Relaxed structures: P4/nmm HfSiS(001) on Fm-3m Na2S(110)

12 cells of HfSiS(001) on 5 of Na2S(110), with [1-30] along [1-11]; the film is strained by +3.0% and −2.9% in the plane and +0.2% along its normal. The learned potential PET-MAD placed the film on the substrate, for up to three pairs of terminations. DFT then relaxed up to 6 Å on each side of the interface, with the rest of the substrate held and the rest of the film rigid, and the same atoms of each slab alone.

The interface (48 Hf, 80 Na, 88 S and 48 Si atoms), relaxed in r2SCAN+rVV10:
264
Lattice="-9.1583 6.4759 0 -4.5791 -12.9517 0 0 0 46.08" pbc="T T F"
Na -4.576 -11.205 6.567
S -6.864 -9.714 6.596
Na -9.154 -8.229 6.574
Na -4.575 -8.229 6.574
Na -9.155 -4.729 6.567
Na -4.576 -4.729 6.567
S -11.443 -3.239 6.596
S -6.864 -3.239 6.596
S -2.285 -3.239 6.596
Na -9.154 -1.753 6.574
Na -4.575 -1.753 6.574
Na -9.155 1.747 6.567
Na -4.576 1.747 6.567
S -6.864 3.237 6.596
Na -9.154 4.723 6.574
S -9.159 -6.475 8.748
S -4.579 -6.475 8.748
S -9.159 0.001 8.748
S -4.579 0.001 8.748
S 0 0.001 8.748
Na -6.868 -11.325 8.828
Na -6.869 -8.103 8.825
Na -11.447 -4.849 8.828
Na -6.868 -4.849 8.828
Na -2.289 -4.849 8.828
Na -11.448 -1.627 8.825
Na -6.869 -1.627 8.825
Na -2.29 -1.627 8.825
Na -6.868 1.627 8.828
Na -6.869 4.849 8.825
Na -4.579 -11.333 11.096
S -6.869 -9.714 11.096
Na -9.158 -8.095 11.096
Na -4.579 -8.095 11.096
Na -9.158 -4.857 11.096
Na -4.579 -4.857 11.096
S -11.448 -3.238 11.096
S -6.869 -3.238 11.096
S -2.29 -3.238 11.096
Na -9.158 -1.619 11.096
Na -4.579 -1.619 11.096
Na -9.158 1.619 11.096
Na -4.579 1.619 11.096
S -6.869 3.238 11.096
Na -9.158 4.857 11.096
Na -6.869 -8.095 13.386
S -9.158 -6.476 13.386
S -4.579 -6.476 13.386
Na -11.448 -4.857 13.386
Na -6.869 -4.857 13.386
Na -2.29 -4.857 13.386
Na -11.448 -1.619 13.386
Na -6.869 -1.619 13.386
Na -2.29 -1.619 13.386
S -9.158 0 13.386
S -4.579 0 13.386
S 0 0 13.386
Na -6.869 1.619 13.386
Na -2.29 1.619 13.386
Na -6.869 4.857 13.386
Na -4.579 -11.333 15.675
S -6.869 -9.714 15.675
Na -9.158 -8.095 15.675
Na -4.579 -8.095 15.675
Na -9.158 -4.857 15.675
Na -4.579 -4.857 15.675
S -11.448 -3.238 15.675
S -6.869 -3.238 15.675
S -2.29 -3.238 15.675
Na -9.158 -1.619 15.675
Na -4.579 -1.619 15.675
Na -9.158 1.619 15.675
Na -4.579 1.619 15.675
S -6.869 3.238 15.675
Na -9.158 4.857 15.675
Na -6.869 -8.095 17.965
S -9.158 -6.476 17.965
S -4.579 -6.476 17.965
Na -11.448 -4.857 17.965
Na -6.869 -4.857 17.965
Na -2.29 -4.857 17.965
Na -11.448 -1.619 17.965
Na -6.869 -1.619 17.965
Na -2.29 -1.619 17.965
S -9.158 0 17.965
S -4.579 0 17.965
S 0 0 17.965
Na -6.869 1.619 17.965
Na -2.29 1.619 17.965
Na -6.869 4.857 17.965
Na -4.547 -11.306 20.235
Na -9.132 -8.129 20.238
Na -4.593 -4.83 20.233
Na -4.596 -1.65 20.2
Na -4.582 1.642 20.194
Na -9.141 4.855 20.225
S -6.843 -9.709 20.292
Na -4.579 -8.074 20.255
Na -9.152 -4.886 20.268
S -11.435 -3.236 20.332
S -6.901 -3.244 20.308
S -2.287 -3.221 20.285
Na -9.185 -1.618 20.271
Na -9.185 1.622 20.255
S -6.878 3.223 20.283
S -4.613 -0.009 22.312
S -13.661 -6.446 22.41
S -4.588 -6.407 22.448
Na -11.418 -8.026 22.49
S -9.101 -6.578 22.475
Na -2.322 -4.901 22.521
Na -6.906 -1.551 22.529
Na -2.243 -1.483 22.494
S -9.253 0.012 22.517
Na -6.913 1.501 22.507
Na -2.31 1.548 22.49
Na -6.837 -8.031 22.599
Na -11.373 -4.971 22.575
Na -6.854 -4.967 22.567
Na -11.515 -1.494 22.551
S -4.329 -10.694 25.339
S -7.721 -9.66 25.276
S -2.039 -4.225 25.311
S -5.499 -3.16 25.292
S -8.859 -2.132 25.34
S -6.64 4.37 25.318
S -3.127 -7.526 25.37
S -6.638 -6.402 25.361
S -10.116 -5.281 25.382
S -0.959 -1.043 25.394
S -7.68 1.172 25.367
S -4.294 0.073 25.464
Hf -5.455 -8.565 26.35
Hf -8.915 -7.467 26.279
Hf -12.366 -6.396 26.319
Hf -4.329 -5.34 26.289
Hf -10.016 0.056 26.271
Hf -7.771 -4.249 26.366
Hf -11.191 -3.169 26.387
Hf -3.187 -2.082 26.38
Hf -6.594 -1.008 26.367
Hf -2.036 1.138 26.375
Hf -5.455 2.219 26.365
Hf -8.906 3.308 26.357
Si -7.19 -8.024 28.444
Si -10.626 -6.947 28.441
Si -2.6 -5.869 28.433
Si -4.896 -12.342 28.464
Si -6.038 -10.177 28.482
Si -9.468 -9.092 28.463
Si -3.75 -9.102 28.473
Si -4.889 -6.94 28.471
Si -8.342 -5.877 28.474
Si -11.774 -4.795 28.487
Si -6.038 -4.792 28.451
Si -9.476 -3.709 28.476
Si -3.759 -3.726 28.47
Si -7.184 -2.632 28.486
Si -1.463 -2.637 28.47
Si -4.897 -1.557 28.476
Si -10.605 -1.537 28.477
Si -8.328 -0.471 28.451
Si -2.606 -0.473 28.503
Si -6.036 0.611 28.495
Si -9.477 1.678 28.465
Si -3.747 1.695 28.473
Si -7.184 2.77 28.465
Si -8.332 4.927 28.476
Hf -4.323 -10.725 30.619
Hf -7.758 -9.645 30.619
Hf -3.178 -7.487 30.619
Hf -6.613 -6.407 30.619
Hf -10.047 -5.328 30.619
Hf -2.034 -4.249 30.619
Hf -5.468 -3.169 30.619
Hf -8.902 -2.09 30.619
Hf -0.889 -1.011 30.619
Hf -4.323 0.069 30.619
Hf -7.757 1.148 30.619
Hf -6.613 4.386 30.619
S -5.468 -8.566 31.512
S -8.903 -7.487 31.512
S -12.337 -6.408 31.512
S -4.324 -5.328 31.512
S -7.758 -4.249 31.512
S -11.192 -3.17 31.512
S -3.179 -2.09 31.512
S -6.613 -1.011 31.512
S -10.047 0.068 31.512
S -2.034 1.148 31.512
S -5.468 2.227 31.512
S -8.903 3.306 31.512
S -4.321 -10.725 33.446
S -7.756 -9.646 33.446
S -3.176 -7.487 33.446
S -6.611 -6.408 33.446
S -10.045 -5.329 33.446
S -2.032 -4.249 33.446
S -5.466 -3.17 33.446
S -8.9 -2.091 33.446
S -0.887 -1.011 33.446
S -4.321 0.068 33.446
S -7.756 1.147 33.446
S -6.611 4.385 33.446
Hf -5.466 -8.566 34.34
Hf -8.9 -7.487 34.34
Hf -12.335 -6.408 34.34
Hf -4.321 -5.329 34.34
Hf -7.756 -4.249 34.34
Hf -11.19 -3.17 34.34
Hf -3.177 -2.091 34.34
Hf -6.611 -1.011 34.34
Hf -10.045 0.068 34.34
Hf -2.032 1.147 34.34
Hf -5.466 2.227 34.34
Hf -8.9 3.306 34.34
Si -4.895 -12.343 36.456
Si -6.043 -10.185 36.474
Si -9.477 -9.106 36.474
Si -3.751 -9.105 36.456
Si -7.185 -8.025 36.456
Si -10.619 -6.946 36.456
Si -4.898 -6.947 36.474
Si -8.333 -5.868 36.474
Si -2.606 -5.867 36.456
Si -11.767 -4.788 36.474
Si -6.04 -4.787 36.456
Si -9.474 -3.708 36.456
Si -3.753 -3.709 36.474
Si -7.188 -2.63 36.474
Si -1.461 -2.629 36.456
Si -10.622 -1.551 36.474
Si -4.895 -1.55 36.456
Si -8.33 -0.47 36.456
Si -2.609 -0.471 36.474
Si -6.043 0.608 36.474
Si -9.477 1.687 36.474
Si -3.751 1.688 36.456
Si -7.185 2.768 36.456
Si -8.333 4.925 36.474
Hf -4.324 -10.725 38.579
Hf -7.759 -9.645 38.579
Hf -3.18 -7.487 38.579
Hf -6.614 -6.407 38.579
Hf -10.048 -5.328 38.579
Hf -2.035 -4.249 38.579
Hf -5.469 -3.17 38.579
Hf -8.904 -2.09 38.579
Hf -0.89 -1.011 38.579
Hf -4.324 0.068 38.579
Hf -7.759 1.148 38.579
Hf -6.614 4.386 38.579
S -5.469 -8.567 39.554
S -8.903 -7.487 39.554
S -12.338 -6.408 39.554
S -4.324 -5.329 39.554
S -7.759 -4.249 39.554
S -11.193 -3.17 39.554
S -3.179 -2.091 39.554
S -6.614 -1.011 39.554
S -10.048 0.068 39.554
S -2.035 1.147 39.554
S -5.469 2.227 39.554
S -8.903 3.306 39.554

The strained slab of P4/nmm HfSiS(001) alone (48 Hf, 48 S and 48 Si atoms), relaxed in r2SCAN+rVV10:
144
Lattice="-9.1583 6.4759 0 -4.5791 -12.9517 0 0 0 28" pbc="T T F"
S -4.323 -10.726 6.872
S -7.758 -9.647 6.872
S -3.178 -7.488 6.872
S -6.613 -6.409 6.872
S -10.047 -5.33 6.872
S -2.034 -4.25 6.872
S -5.468 -3.171 6.872
S -8.902 -2.092 6.872
S -0.889 -1.012 6.872
S -4.323 0.067 6.872
S -7.758 1.146 6.872
S -6.613 4.384 6.872
Hf -5.468 -8.567 7.867
Hf -8.902 -7.488 7.867
Hf -12.336 -6.409 7.867
Hf -4.323 -5.33 7.867
Hf -7.757 -4.25 7.867
Hf -11.192 -3.171 7.867
Hf -3.178 -2.092 7.867
Hf -6.612 -1.012 7.867
Hf -10.047 0.067 7.867
Hf -2.033 1.146 7.867
Hf -5.468 2.226 7.867
Hf -8.902 3.305 7.867
Si -4.895 -12.345 9.987
Si -6.04 -10.187 10.006
Si -9.474 -9.107 10.006
Si -3.751 -9.107 9.987
Si -7.185 -8.028 9.987
Si -10.619 -6.949 9.987
Si -4.895 -6.949 10.006
Si -8.33 -5.869 10.006
Si -2.606 -5.87 9.987
Si -11.764 -4.79 10.006
Si -6.04 -4.79 9.987
Si -9.475 -3.711 9.987
Si -3.751 -3.711 10.006
Si -7.185 -2.631 10.006
Si -1.461 -2.631 9.987
Si -10.619 -1.552 10.006
Si -4.896 -1.552 9.987
Si -8.33 -0.473 9.987
Si -2.606 -0.473 10.006
Si -6.04 0.607 10.006
Si -9.474 1.686 10.006
Si -3.751 1.686 9.987
Si -7.185 2.765 9.987
Si -8.33 4.924 10.006
Hf -4.323 -10.726 12.145
Hf -7.757 -9.647 12.145
Hf -3.178 -7.489 12.145
Hf -6.612 -6.409 12.145
Hf -10.047 -5.33 12.145
Hf -2.033 -4.251 12.145
Hf -5.467 -3.171 12.145
Hf -8.902 -2.092 12.145
Hf -0.888 -1.013 12.145
Hf -4.323 0.067 12.145
Hf -7.757 1.146 12.145
Hf -6.612 4.384 12.145
S -5.468 -8.568 13.038
S -8.902 -7.489 13.038
S -12.336 -6.41 13.038
S -4.323 -5.33 13.038
S -7.757 -4.251 13.038
S -11.192 -3.172 13.038
S -3.178 -2.092 13.038
S -6.613 -1.013 13.038
S -10.047 0.066 13.038
S -2.034 1.146 13.038
S -5.468 2.225 13.038
S -8.902 3.304 13.038
S -4.321 -10.727 14.972
S -7.755 -9.648 14.972
S -3.176 -7.489 14.972
S -6.61 -6.41 14.972
S -10.045 -5.331 14.972
S -2.031 -4.251 14.972
S -5.465 -3.172 14.972
S -8.9 -2.093 14.972
S -0.886 -1.013 14.972
S -4.321 0.066 14.972
S -7.755 1.145 14.972
S -6.61 4.383 14.972
Hf -5.466 -8.569 15.866
Hf -8.9 -7.489 15.866
Hf -12.334 -6.41 15.866
Hf -4.321 -5.33 15.866
Hf -7.755 -4.251 15.866
Hf -11.19 -3.172 15.866
Hf -3.176 -2.093 15.866
Hf -6.61 -1.013 15.866
Hf -10.045 0.066 15.866
Hf -2.031 1.145 15.866
Hf -5.466 2.225 15.866
Hf -8.9 3.304 15.866
Si -4.895 -12.345 17.982
Si -6.043 -10.187 18
Si -9.477 -9.108 18
Si -3.75 -9.107 17.982
Si -7.184 -8.027 17.982
Si -10.619 -6.948 17.982
Si -4.898 -6.949 18
Si -8.332 -5.87 18
Si -2.605 -5.869 17.982
Si -11.767 -4.79 18
Si -6.04 -4.79 17.982
Si -9.474 -3.71 17.982
Si -3.753 -3.711 18
Si -7.187 -2.632 18
Si -1.46 -2.631 17.982
Si -10.622 -1.552 18
Si -4.895 -1.552 17.982
Si -8.329 -0.472 17.982
Si -2.608 -0.473 18
Si -6.043 0.606 18
Si -9.477 1.685 18
Si -3.75 1.686 17.982
Si -7.184 2.766 17.982
Si -8.332 4.923 18
Hf -4.324 -10.727 20.105
Hf -7.758 -9.647 20.105
Hf -3.179 -7.489 20.105
Hf -6.614 -6.409 20.105
Hf -10.048 -5.33 20.105
Hf -2.034 -4.251 20.105
Hf -5.469 -3.172 20.105
Hf -8.903 -2.092 20.105
Hf -0.89 -1.013 20.105
Hf -4.324 0.066 20.105
Hf -7.758 1.146 20.105
Hf -6.614 4.384 20.105
S -5.468 -8.569 21.08
S -8.903 -7.489 21.08
S -12.337 -6.41 21.08
S -4.324 -5.331 21.08
S -7.758 -4.251 21.08
S -11.192 -3.172 21.08
S -3.179 -2.093 21.08
S -6.613 -1.013 21.08
S -10.048 0.066 21.08
S -2.034 1.145 21.08
S -5.468 2.224 21.08
S -8.903 3.304 21.08
